Relaxed structures: amorphous SiO2/HfO2 with an oxide layer of 75% Nb and 25% In

Each slab has the added oxide between SiO2 below and HfO2 above. Learned potentials melted, quenched and relaxed it. DFT then relaxed only its middle, for up to 12 steps.

A slab (Hf24In2Nb6O114Si24), relaxed in r2SCAN:
170
Lattice="10.5 0 0 0 10.5 0 0 0 30" pbc="T T F"
O 0.204 5.249 5.425
O 2.096 7.242 5.558
O 9.776 2.42 5.679
O 7.091 1.838 5.825
O 10 7.893 5.78
O 7.37 8.236 5.763
O 4.869 7.239 5.894
O 8.949 10.359 5.889
Si 0.604 6.722 6.045
Si 8.625 1.405 6.311
Si 10.411 3.842 6.262
O 4.255 3.054 6.43
Si 3.409 7.758 6.403
Si 8.78 8.806 6.362
O 3.461 9.398 6.427
Si 6.324 7.329 6.615
Si 5.748 2.313 6.713
O 1.421 3.504 6.844
O 7.015 5.874 6.805
O 5.224 0.851 7.234
O 9.135 4.276 7.174
O 2.651 1.291 7.421
Si 2.862 2.906 7.351
Si 3.783 0.12 7.458
O 6.499 3.457 7.585
Si 7.624 4.631 7.629
O 0.657 6.54 7.663
O 3.221 7.095 7.881
O 8.755 1.414 7.954
O 8.639 8.682 8.01
O 6.136 8.044 8.079
Si 1.826 6.92 8.704
O 3.176 3.6 8.81
O 3.758 9.966 8.919
Si 7.291 8.768 8.969
O 7.843 4.937 9.192
O 7.026 10.352 9.217
Si 8.12 1.086 9.398
O 1.595 8.344 9.395
O 1.927 5.704 9.788
Si 2.631 9.44 10.003
O 7.415 2.408 10.072
Si 3.036 4.554 10.075
O 9.45 0.745 10.217
O 4.41 5.352 10.385
O 7.634 8.139 10.445
Si 7.745 3.961 10.477
O 1.566 0.007 10.611
O 3.554 8.723 11.123
Si 0.031 0.095 11.216
O 2.816 3.505 11.3
O 9.146 3.995 11.274
O 6.687 4.705 11.457
O 9.862 9.15 11.533
Si 5.284 5.426 11.743
O 9.449 6.61 11.668
Si 8.689 8.053 11.727
O 5.325 6.992 12.21
Si 9.548 5.142 12.345
Si 4.342 8.268 12.444
O 0.14 1.08 12.486
Si 3.614 3.225 12.686
O 4.414 1.803 12.772
O 0.58 4.759 12.791
O 4.593 4.505 12.899
O 5.144 9.611 13.009
O 7.965 8.162 13.214
O 3.244 7.843 13.573
Si 4.497 0.485 13.737
O 8.616 5.067 13.651
O 0.703 9.355 13.831
O 2.504 3.224 13.853
Si 1.108 3.973 14.087
O 3.011 0.134 14.226
Hf 10.497 0.85 14.409
O 8.708 0.419 14.705
Nb 2.171 8.892 14.748
In 7.237 9.54 14.796
O 5.617 0.674 14.926
O 0.12 2.924 14.854
In 8.196 6.549 14.884
O 1.279 5.1 15.297
O 6.353 7.45 15.507
O 9.033 8.228 15.83
O 1.359 7.783 16.077
O 3.882 8.972 16.115
O 0.897 10.333 16.104
O 3.835 2.049 16.489
O 8.969 5.201 16.477
Nb 0.186 4.529 16.693
O 6.939 2.418 16.784
Nb 5.055 7.824 16.841
Nb 5.513 1.257 16.922
Nb 10.406 8.932 16.88
O 6.428 9.802 16.92
O 4.027 6.308 17.086
O 0.985 3.065 17.528
O 9.306 10.177 17.779
Hf 2.869 2.411 18.228
O 0.741 5.581 18.234
O 4.037 0.496 18.454
O 5.125 2.716 18.564
O 6.307 7.782 18.574
O 0.998 8.393 18.595
Hf 7.34 2.938 18.744
Hf 2.682 6.319 18.681
O 8.832 7.705 18.66
O 3.705 8.172 18.704
Hf 7.623 9.594 18.749
O 6.649 0.896 18.791
O 3.078 4.366 18.844
O 1.495 0.956 18.884
O 6.393 4.867 18.88
O 8.842 4.491 19.09
Hf 2.546 9.771 19.227
Nb 7.794 6.174 19.329
O 8.956 1.999 19.459
Hf 4.757 4.192 20.143
Hf 5.113 1.041 20.228
Hf 10.42 1.039 20.198
Hf 0.091 4.703 20.185
O 4.09 6.189 20.227
Hf 5.07 8.037 20.304
Hf 10.269 8.101 20.266
O 9.161 9.768 20.293
O 3.665 2.467 20.469
O 1.326 6.331 20.593
O 6.469 9.63 20.584
O 6.41 2.797 20.699
O 0.839 2.897 20.673
O 9.238 6.29 20.673
O 3.915 9.777 20.694
O 6.66 6.568 20.768
O 1.187 9.693 20.762
O 0.051 1.036 22.356
O 5.299 1.035 22.357
O 0.05 4.534 22.354
O 5.299 4.535 22.359
O 0.049 8.041 22.355
O 5.3 8.034 22.355
O 2.577 8.04 22.548
O 2.579 1.039 22.551
O 7.829 1.033 22.556
O 2.578 4.538 22.552
O 7.826 4.532 22.552
O 7.827 8.036 22.554
Hf 1.464 2.788 22.839
Hf 6.713 2.782 22.842
Hf 1.464 6.29 22.836
Hf 6.714 6.284 22.841
Hf 1.461 9.79 22.837
Hf 6.713 9.785 22.842
Hf 4.047 1.036 23.942
Hf 9.301 1.034 23.944
Hf 4.05 4.537 23.944
Hf 9.301 4.534 23.939
Hf 4.047 8.038 23.939
Hf 9.3 8.037 23.942
O 0.095 2.788 24.312
O 5.344 2.785 24.316
O 0.096 6.289 24.309
O 5.346 6.289 24.315
O 0.091 9.79 24.311
O 5.338 9.785 24.31
O 2.902 2.789 24.368
O 8.154 2.785 24.369
O 2.904 6.29 24.363
O 8.156 6.284 24.364
O 2.897 9.789 24.367
O 8.149 9.785 24.375

A slab (Hf24In2Nb6O114Si24), relaxed in r2SCAN:
170
Lattice="10.5 0 0 0 10.5 0 0 0 30" pbc="T T F"
O 7.592 0.254 5.493
O 5.003 0.852 5.483
O 8.409 8.034 5.498
O 10.147 10.115 5.719
O 2.281 0.068 5.769
O 4.732 4.597 5.933
O 7.334 5.437 5.87
O 6.743 2.852 6.038
Si 8.635 9.6 6.02
Si 6.46 1.243 6.153
O 3.147 2.494 6.236
O 2.041 4.934 6.206
Si 3.574 0.929 6.281
O 9.927 5.965 6.303
Si 8.407 6.592 6.328
Si 6.264 4.363 6.488
Si 3.355 4.049 6.621
Si 0.918 10.482 6.667
Si 0.693 5.272 7.074
O 0.814 1.424 7.39
O 8.428 9.501 7.629
O 6.341 0.931 7.745
O 0.218 3.897 7.739
O 3.861 0.274 7.757
O 7.872 6.981 7.82
O 5.873 8.886 7.936
O 0.94 9.397 7.871
O 6.105 4.55 8.12
O 3.555 4.084 8.247
O 1.153 6.205 8.302
Si 7.405 8.448 8.325
Si 5.293 10.36 8.398
Si 0.314 2.493 8.48
O 3.656 7.322 8.635
O 9.287 2.164 8.873
Si 4.897 4.13 9.16
Si 0.825 9.312 9.475
Si 0.855 6.438 9.846
O 7.456 8.548 9.94
O 10.236 10.425 9.925
Si 9.141 1.068 10.04
O 1.044 2.575 9.973
O 0.212 7.917 9.973
O 5.359 10.264 10.026
O 5.398 2.894 10.072
Si 3.732 6.713 10.055
O 4.646 5.343 10.235
O 2.172 9.561 10.338
O 7.666 0.624 10.387
O 10.197 5.487 10.517
O 2.224 6.251 10.671
Si 6.75 9.762 10.756
O 4.147 7.893 11.203
O 9.528 1.809 11.508
Si 0.563 2.471 11.536
Si 3.054 9.013 11.589
Si 5.303 2.878 11.692
O 3.698 2.703 11.979
Si 10.045 5.213 12.092
O 6.974 9.615 12.322
O 3.603 10.379 12.302
O 1.493 1.47 12.391
O 5.918 1.623 12.434
O 0.381 3.838 12.38
O 6.038 4.162 12.401
O 8.506 5.081 12.575
Si 3.095 1.358 12.65
O 2.118 8.309 12.745
In 7.752 0.983 12.821
O 0.189 6.409 12.962
Si 7.293 4.388 13.382
Si 1.072 7.542 13.642
O 7.936 3.02 14.061
O 0.09 8.715 14.233
O 3.386 1.593 14.258
O 8.937 0.325 14.365
O 6.705 5.387 14.588
O 1.744 6.81 14.981
O 5.655 2.984 15.518
Nb 10.091 10.02 15.459
O 0.854 0.959 15.588
Nb 3.904 2.545 15.733
O 6.699 0.34 15.973
In 7.579 2.495 16.064
O 2.139 3.431 16.068
Nb 6.096 5.749 16.327
O 6.339 7.69 16.304
Nb 0.526 2.623 16.524
O 9.913 4.131 16.703
O 0.979 8.802 16.702
O 8.857 8.955 16.659
O 4.454 4.899 16.778
Nb 1.885 7.285 16.792
O 3.975 1.214 16.937
O 9.202 1.429 16.863
O 3.551 8.023 16.945
Nb 6.952 9.387 16.931
O 7.367 4.701 17.154
O 0.257 6.658 18.193
O 0.664 2.307 18.343
O 5.579 9.702 18.379
Hf 9.213 4.889 18.497
O 5.521 2.957 18.629
O 2.796 6.369 18.621
O 5.46 6.466 18.574
O 8.204 6.661 18.662
O 8.021 10.002 18.658
O 3.041 3.011 18.8
O 8.407 2.989 18.844
O 0.092 10.028 18.751
Hf 4.273 4.676 18.92
Hf 4.147 8.17 18.938
Hf 9.521 8.279 18.857
O 3.04 9.97 18.899
Hf 9.423 1.173 19.018
Hf 4.164 1.267 18.961
O 0.336 4.626 19.851
Hf 1.564 2.955 20.188
Hf 6.843 3.001 20.175
Hf 1.473 6.379 20.151
Hf 6.806 6.483 20.192
Hf 1.521 9.991 20.215
O 5.641 1.125 20.344
O 0.392 8.13 20.341
Hf 6.737 9.913 20.256
O 5.633 4.734 20.431
O 0.35 1.288 20.536
O 8.142 4.818 20.545
O 5.612 8.207 20.456
O 8.133 1.165 20.649
O 2.886 1.256 20.647
O 2.853 4.756 20.642
O 2.891 8.094 20.605
O 8.207 8.282 20.606
O 1.756 2.968 22.295
O 7.005 2.972 22.306
O 1.754 6.473 22.299
O 7.001 6.474 22.312
O 1.752 9.964 22.295
O 6.999 9.967 22.308
O 4.285 2.968 22.496
O 9.532 2.97 22.5
O 4.284 6.468 22.493
O 9.53 6.47 22.5
O 4.281 9.965 22.501
O 9.528 9.965 22.504
Hf 3.172 1.216 22.778
Hf 8.42 1.217 22.79
Hf 3.17 4.717 22.778
Hf 8.418 4.718 22.793
Hf 3.167 8.216 22.781
Hf 8.414 8.218 22.794
Hf 0.51 2.966 23.884
Hf 5.755 2.966 23.89
Hf 0.504 6.466 23.886
Hf 5.749 6.467 23.893
Hf 0.508 9.964 23.885
Hf 5.753 9.965 23.893
O 1.803 1.214 24.249
O 4.608 1.218 24.312
O 7.05 1.219 24.261
O 9.863 1.218 24.313
O 1.803 4.713 24.252
O 4.606 4.72 24.31
O 7.049 4.714 24.267
O 9.862 4.72 24.314
O 1.803 8.219 24.259
O 4.606 8.214 24.312
O 7.049 8.222 24.273
O 9.861 8.214 24.317

A slab (Hf24In2Nb6O114Si24), relaxed in r2SCAN:
170
Lattice="10.5 0 0 0 10.5 0 0 0 30" pbc="T T F"
O 1.678 7.81 5.394
O 2.26 10.498 5.626
O 1.025 2.388 5.836
O 1.518 5.007 5.891
O 9.948 6.637 5.859
O 4.038 8.484 6.046
O 7.526 5.428 6.165
Si 1.042 6.544 6.175
Si 2.509 8.99 6.152
Si 2.102 1.363 6.502
O 3.497 2.172 6.492
O 5.216 6.1 6.526
O 5.747 3.474 6.566
Si 0.705 3.779 6.611
O 9.637 4.157 6.585
O 5.687 0.768 6.652
Si 9.001 5.64 6.713
Si 6.244 4.941 7.012
Si 4.978 2.168 7.106
Si 4.938 7.596 7.054
O 6.199 8.6 7.326
O 2.074 9.091 7.704
O 1.365 6.654 7.774
Si 6.011 10.142 7.793
O 1.629 1.094 8.05
O 0.963 3.523 8.213
O 8.922 6.267 8.205
O 4.189 7.248 8.422
O 7.383 0.137 8.461
O 9.574 1.588 8.51
O 6.573 4.87 8.619
O 4.911 2.234 8.749
Si 1.471 7.997 8.7
O 4.709 10.22 8.819
Si 0.591 2.062 8.853
O 10.448 8.305 9.127
Si 8.236 1.189 9.329
O 7.384 2.543 9.28
Si 9.521 6.975 9.51
Si 4.47 1.027 9.802
Si 6.851 3.919 9.847
Si 3.908 7.279 10.042
O 2.354 7.769 10.04
O 2.954 1.152 10.309
O 0.766 2.278 10.412
O 10.27 5.778 10.395
O 8.316 7.519 10.446
O 5.497 3.716 10.646
O 7.946 4.674 10.725
O 8.606 1.086 10.921
O 4.062 5.878 10.858
O 4.84 8.293 10.912
O 5.178 0.98 11.283
Si 2.151 2.202 11.251
O 2.982 3.595 11.414
Si 4.368 4.426 11.512
Si 9.329 4.965 11.477
O 9.778 3.506 12.096
Si 8.257 7.448 12.073
Si 8.806 2.112 12.195
Si 5.411 8.261 12.446
O 6.725 7.334 12.545
O 7.415 2.815 12.614
O 9.012 6.095 12.609
O 9.026 8.783 12.569
O 1.73 1.666 12.668
Si 4.981 0.578 12.888
O 5.883 9.728 12.934
O 5.077 4.322 12.993
O 9.535 1.176 13.304
O 4.242 7.719 13.427
Si 6.179 3.244 13.592
O 1.275 8.551 13.598
O 3.623 0.255 13.725
Nb 10.255 9.698 13.692
O 5.478 1.809 13.803
In 0.73 2.455 14.193
Nb 2.835 8.078 14.659
O 0.892 0.381 14.894
O 6.714 3.736 15.013
O 9.576 9.134 15.221
O 2.624 2.8 15.308
O 10.281 3.755 15.344
O 2.688 6.514 15.5
Nb 3.177 0.942 15.618
O 3.242 9.399 15.858
O 4.922 5.013 16.549
O 8.228 5.509 16.563
O 4.504 1.295 16.731
In 2.893 4.549 16.683
Nb 0.143 10.202 16.695
O 8.982 0.56 16.827
Nb 6.63 4.373 16.831
O 1.634 0.969 17.028
Nb 9.73 4.363 17.005
O 0.976 8.567 17.099
O 8.216 3.095 17.255
O 1.008 5.297 17.288
O 6.009 3.225 18.303
O 10.36 2.874 18.471
O 3.017 3.012 18.503
Hf 8.517 1.481 18.616
Hf 1.453 7.103 18.577
O 3.269 8.136 18.603
O 10.36 0.198 18.744
O 6.638 0.615 18.736
O 6.59 5.588 18.684
O 3.211 5.675 18.655
O 6.596 8.135 18.701
O 9.541 5.324 18.761
O 3.175 0.434 18.939
Hf 4.819 1.653 18.928
O 9.954 7.842 18.867
Hf 1.489 1.605 19.073
Hf 4.878 6.973 19.103
Hf 8.231 6.909 19.22
O 8.254 3.06 20.083
Hf 6.53 4.172 20.22
Hf 3.033 4.303 20.196
Hf 6.63 9.605 20.21
Hf 10.106 4.154 20.272
O 1.422 8.322 20.291
Hf 10.111 9.352 20.305
Hf 3.142 9.451 20.262
O 8.462 0.35 20.535
O 1.377 3.054 20.532
O 4.78 3.061 20.461
O 1.262 5.594 20.502
O 4.889 8.346 20.558
O 8.274 8.347 20.645
O 1.35 0.332 20.736
O 4.944 0.374 20.673
O 4.842 5.633 20.672
O 8.216 5.589 20.782
O 3.091 9.715 22.346
O 6.588 9.718 22.347
O 10.091 9.721 22.345
O 3.089 4.465 22.357
O 6.591 4.465 22.359
O 10.091 4.467 22.361
O 3.09 1.742 22.541
O 6.59 1.742 22.544
O 10.09 1.746 22.542
O 10.091 6.992 22.541
O 3.091 6.989 22.552
O 6.591 6.99 22.55
Hf 1.339 0.627 22.828
Hf 4.839 0.626 22.827
Hf 8.34 0.628 22.827
Hf 1.34 5.875 22.841
Hf 4.84 5.875 22.842
Hf 8.341 5.874 22.843
Hf 3.09 3.208 23.937
Hf 6.59 3.207 23.939
Hf 10.091 3.208 23.941
Hf 3.091 8.464 23.933
Hf 6.591 8.464 23.933
Hf 10.091 8.463 23.928
O 1.341 4.501 24.313
O 4.839 4.501 24.312
O 8.339 4.501 24.315
O 1.339 9.754 24.299
O 4.838 9.755 24.3
O 8.337 9.754 24.296
O 1.34 2.058 24.359
O 4.839 2.059 24.357
O 8.34 2.059 24.361
O 1.336 7.314 24.363
O 4.841 7.314 24.366
O 8.344 7.315 24.363

A slab (Hf24In2Nb6O114Si24), relaxed in r2SCAN:
170
Lattice="10.5 0 0 0 10.5 0 0 0 30" pbc="T T F"
O 5.72 2.302 5.426
O 0.426 2.668 5.361
O 3.056 2.138 5.483
O 8.345 2.953 5.513
O 6.562 4.777 5.992
Si 6.883 3.196 6.121
Si 9.728 3.36 6.221
Si 4.426 1.811 6.274
Si 1.737 2.535 6.317
O 10.031 4.957 6.346
O 4.343 6.039 6.316
O 3.531 8.483 6.394
O 1.696 6.511 6.495
O 4.562 0.267 6.65
Si 3.181 6.99 6.896
Si 5.746 5.693 7.04
O 1.871 3.975 7.085
Si 0.891 5.282 7.186
O 1.403 1.349 7.393
O 6.633 6.939 7.528
Si 4.098 9.515 7.517
O 4.299 2.592 7.697
O 6.863 2.815 7.716
O 9.836 2.84 7.776
O 9.449 0.381 8.251
Si 0.095 1.511 8.348
O 5.412 4.876 8.402
O 5.341 8.984 8.406
Si 5.512 3.273 8.516
O 3.284 7.019 8.53
O 7.892 8.933 8.578
O 0.522 5.616 8.725
Si 6.588 8.017 8.732
O 2.936 9.624 8.668
Si 8.794 9.96 9.326
Si 2.887 8.235 9.564
O 0.594 1.551 9.911
O 5.395 2.929 10.082
Si 0.604 6.325 10.18
O 6.519 7.347 10.213
O 1.502 7.672 10.158
O 9.971 9.346 10.269
O 8.047 0.202 10.593
O 9.665 6.783 10.764
O 3.9 8.509 10.803
O 1.127 5.242 11.253
O 2.3 10.43 11.269
Si 1.08 0.977 11.357
Si 4.961 3.736 11.435
O 3.408 4.157 11.471
O 5.722 5.149 11.479
Si 9.166 9.986 11.568
Si 6.337 6.616 11.666
Si 3.64 9.706 11.878
O 4.908 0.197 12.067
Si 9.068 7.184 12.205
O 10.279 0.425 12.252
O 1.631 2.135 12.31
Si 2.319 4.998 12.308
O 7.778 6.251 12.37
O 8.58 8.752 12.403
O 5.249 2.741 12.671
O 2.855 6.443 12.809
O 5.7 7.56 12.817
O 7.377 1.305 12.903
Si 5.71 1.224 13.065
O 3.229 9.052 13.296
O 9.995 7.009 13.486
O 1.849 4.206 13.647
Si 1.298 2.686 13.788
Si 2.956 7.603 13.927
O 10.185 2.661 14.006
Nb 8.422 2.078 14.312
O 5.47 0.827 14.585
In 6.346 7.18 14.711
O 1.6 7.735 14.808
O 1.907 1.818 15.001
O 7.624 3.577 14.968
O 4.089 7.21 15.02
O 5.66 5.225 15.267
Nb 10.415 7.12 15.341
O 10.435 5.279 15.41
O 8.207 0.94 15.672
O 7.948 6.242 15.857
O 2.694 4.855 16.249
Nb 4.203 5.801 16.426
O 9.45 8.386 16.354
In 6.178 0.981 16.498
Nb 7.324 4.644 16.617
O 6.039 8.178 16.616
O 2.047 9.737 16.701
Nb 2.343 1.095 16.779
O 4.08 1.308 16.857
Hf 0.781 4.7 17.072
O 6.443 2.908 17.293
O 9.163 3.937 17.288
O 0.921 6.814 17.29
O 1.585 2.876 17.524
O 5.601 5.186 17.64
O 3.84 7.207 17.706
Hf 2.104 8.341 18.171
Hf 9.161 8.659 18.317
O 6.08 10.348 18.279
Nb 5.49 8.474 18.354
O 8.595 10.484 18.41
O 2.1 0.853 18.797
O 7.542 5.026 18.866
O 3.798 9.3 18.941
O 3.64 4.523 19.047
O 0.457 9.201 18.985
Hf 5.585 3.58 19.083
O 0.44 4.706 19.085
O 7.31 8.159 19.163
Hf 9.049 3.508 19.301
O 4.285 2.15 19.585
Hf 2.134 2.956 19.562
O 10.45 2.172 19.707
O 7.365 2.332 19.729
O 2.101 6.995 19.939
O 5.358 7.073 19.905
O 9.343 7.093 19.876
Hf 7.39 0.333 19.993
Hf 7.367 6.36 20.346
Hf 0.546 0.324 20.352
Hf 3.707 0.34 20.369
Hf 3.767 5.9 20.475
Hf 0.404 6.062 20.6
O 5.674 4.756 20.813
O 5.626 10.134 20.834
O 9.096 4.778 20.91
O 2.13 9.647 20.927
O 9.118 10.131 20.88
O 2.131 1.627 21.047
O 2.071 4.623 20.972
O 0.369 2.923 22.507
O 3.871 2.923 22.503
O 7.378 2.921 22.507
O 0.368 8.175 22.496
O 3.87 8.175 22.497
O 7.374 8.17 22.499
O 0.368 0.201 22.69
O 3.872 0.201 22.693
O 7.372 0.198 22.688
O 0.366 5.448 22.698
O 3.868 5.448 22.7
O 7.371 5.447 22.699
Hf 2.116 4.334 22.989
Hf 5.619 4.336 22.991
Hf 9.119 4.33 22.994
Hf 2.118 9.587 22.977
Hf 5.62 9.584 22.98
Hf 9.12 9.581 22.976
Hf 0.368 1.666 24.086
Hf 3.871 1.67 24.085
Hf 7.372 1.663 24.086
Hf 0.367 6.922 24.082
Hf 3.867 6.923 24.083
Hf 7.37 6.92 24.085
O 2.116 8.214 24.449
O 2.119 0.52 24.505
O 5.624 0.519 24.509
O 9.118 0.515 24.506
O 2.121 2.961 24.46
O 5.618 2.962 24.46
O 9.12 2.958 24.468
O 2.116 5.773 24.513
O 5.619 5.775 24.512
O 9.117 5.771 24.516
O 5.615 8.216 24.455
O 9.119 8.213 24.455

A slab (Hf24In2Nb6O114Si24), relaxed in r2SCAN:
170
Lattice="10.5 0 0 0 10.5 0 0 0 30" pbc="T T F"
O 8.34 2.939 5.331
O 9.342 5.638 5.57
O 2.795 9.296 5.761
O 4.373 0.968 5.919
O 0.444 3.66 5.929
O 0.24 7.899 5.894
Si 9.357 4.074 6.017
O 2.63 5.498 6.035
O 7.881 7.636 6.291
O 5.598 9.187 6.341
Si 9.432 7.019 6.438
O 2.979 3.093 6.535
O 5.832 3.13 6.459
Si 4.148 9.952 6.466
O 5.072 6.774 6.628
Si 1.552 8.604 6.634
Si 7.42 2.819 6.739
Si 1.805 4.212 6.66
Si 4.413 2.364 6.767
Si 6.339 7.835 6.905
Si 3.541 6.37 7.083
O 8.438 3.956 7.415
O 2.469 7.542 7.498
O 0.802 9.751 7.497
O 7.462 1.465 7.672
O 9.897 6.681 7.978
O 1.189 4.68 8.117
O 3.784 10.035 8.059
O 4.423 2.023 8.355
O 3.766 5.393 8.358
O 6.7 7.83 8.483
Si 0.62 0.262 8.736
O 9.77 1.144 8.723
O 1.883 1.278 8.737
Si 3.447 0.871 8.92
Si 0.252 5.694 8.978
Si 8.202 1.289 9.127
O 5.889 5.768 9.834
O 9.72 4.816 9.867
Si 4.332 5.339 9.908
Si 6.707 7.161 9.927
O 7.546 10.493 9.963
O 7.896 2.518 10.102
O 1.047 6.571 10.138
O 0.895 9.96 10.14
O 3.966 0.54 10.329
O 8.18 6.811 10.424
O 4.035 3.856 10.53
O 6.22 8.351 10.913
Si 8.886 5.516 11.075
O 3.826 6.385 11.083
Si 6.909 9.766 11.296
Si 8.147 2.916 11.666
O 7.819 4.514 11.741
Si 1.27 9.85 11.723
Si 0.787 6.835 11.753
Si 4.052 0.425 11.872
O 9.716 2.771 11.982
O 1.857 3.311 12.005
Si 3.46 3.402 11.997
O 0.714 8.405 12.126
O 5.586 10.481 12.11
O 9.915 6.105 12.173
O 2.876 9.879 12.252
O 0.692 0.607 12.508
O 3.948 1.92 12.476
O 7.834 9.817 12.6
O 7.28 2.076 12.7
Si 3.52 6.119 12.669
O 1.921 6.254 12.758
O 3.943 4.576 13.028
Nb 0.639 2.399 13.208
O 4.219 7.074 13.799
Hf 6.847 0.56 13.892
O 10.392 3.977 14.353
O 9.731 1.563 14.478
O 1.984 2.104 14.565
O 5.113 9.727 14.635
O 5.402 1.948 14.665
In 3.591 1.048 15.196
Nb 4.156 8.28 15.31
O 7.939 0.031 15.488
Si 9.488 0.441 15.617
O 7.709 2.991 15.615
O 0.019 9.7 15.635
O 2.798 9.657 15.639
Nb 9.58 3.355 15.865
O 2.435 7.33 16.07
Hf 5.869 2.904 16.357
In 2.473 5.314 16.732
O 4.527 4.37 16.814
Nb 1.305 8.951 16.844
O 9.837 1.46 16.892
O 5.037 7.918 16.917
O 4.775 1.243 16.979
O 8.905 4.699 16.976
O 0.812 4.173 17.069
O 10.347 7.746 17.381
O 1.305 0.001 17.898
O 6.157 2.877 18.474
O 3.266 5.87 18.594
O 6.451 9.643 18.568
Hf 9.881 4.52 18.7
O 1.778 8.181 18.734
O 8.817 2.697 18.797
O 3.651 2.69 18.947
O 5.841 6.337 18.916
O 8.774 6.387 18.927
Nb 5.244 8.248 18.883
O 3.908 9.717 18.851
Hf 4.922 1.046 18.966
Hf 10.236 1.139 18.983
Hf 4.773 4.499 19.005
O 9.402 9.673 19.065
Nb 10.238 7.738 19.283
O 0.704 3.015 19.445
O 0.63 5.897 19.563
O 6.447 0.996 20.328
Hf 7.515 2.78 20.282
Hf 2.38 6.443 20.32
Hf 2.347 9.607 20.267
Hf 7.743 9.788 20.284
O 1.185 0.75 20.409
Hf 2.335 2.535 20.404
Hf 7.396 6.221 20.359
O 6.253 4.437 20.494
O 6.414 8.125 20.491
O 3.389 4.533 20.748
O 8.83 4.496 20.713
O 3.768 7.951 20.667
O 3.685 0.911 20.765
O 8.939 1.041 20.753
O 8.866 7.967 20.815
O 1.014 8.088 20.888
O 2.508 2.737 22.435
O 7.759 2.737 22.425
O 2.509 6.236 22.436
O 7.76 6.237 22.425
O 2.508 9.739 22.436
O 7.759 9.738 22.426
O 5.034 2.733 22.631
O 10.286 2.734 22.626
O 5.034 6.232 22.629
O 10.287 6.234 22.624
O 5.034 9.733 22.631
O 10.285 9.732 22.627
Hf 3.921 0.983 22.922
Hf 9.173 0.983 22.91
Hf 3.921 4.482 22.922
Hf 9.173 4.484 22.91
Hf 3.922 7.982 22.921
Hf 9.173 7.983 22.91
Hf 1.256 2.732 24.018
Hf 6.51 2.732 24.012
Hf 1.255 6.232 24.018
Hf 6.51 6.232 24.011
Hf 1.256 9.732 24.018
Hf 6.51 9.732 24.012
O 0.109 0.983 24.438
O 2.55 0.986 24.395
O 5.363 0.982 24.444
O 7.803 0.985 24.383
O 0.109 4.484 24.44
O 2.55 4.483 24.394
O 5.363 4.483 24.443
O 7.802 4.485 24.381
O 0.108 7.982 24.44
O 2.55 7.985 24.392
O 5.362 7.982 24.443
O 7.802 7.984 24.38
